Relaxed structures: I4/mmm WSi2(001) on Fm-3m ZrN(100)

1 cell of WSi2(001) on 1 of ZrN(100), with [010] along [011]; the film is strained by +1.1% and +1.1% in the plane and −0.2% along its normal. The learned potential PET-MAD placed the film on the substrate, for up to three pairs of terminations. DFT then relaxed up to 6 Å on each side of the interface, with the rest of the substrate held and the rest of the film rigid, and the same atoms of each slab alone.

The strained slab of I4/mmm WSi2(001) alone (6 Si and 3 W atoms), relaxed in r2SCAN+rVV10:
9
Lattice="3.2387 0 0 0 3.2387 0 0 0 24" pbc="T T F"
Si 1.618 1.621 6.945
W 3.237 0.001 8.137
Si 1.618 1.62 9.42
Si 3.238 0 10.709
W 1.618 1.62 12
Si 0.001 3.238 13.28
Si 1.621 1.618 14.577
W 0.001 3.238 15.832
Si 1.623 1.617 17.08
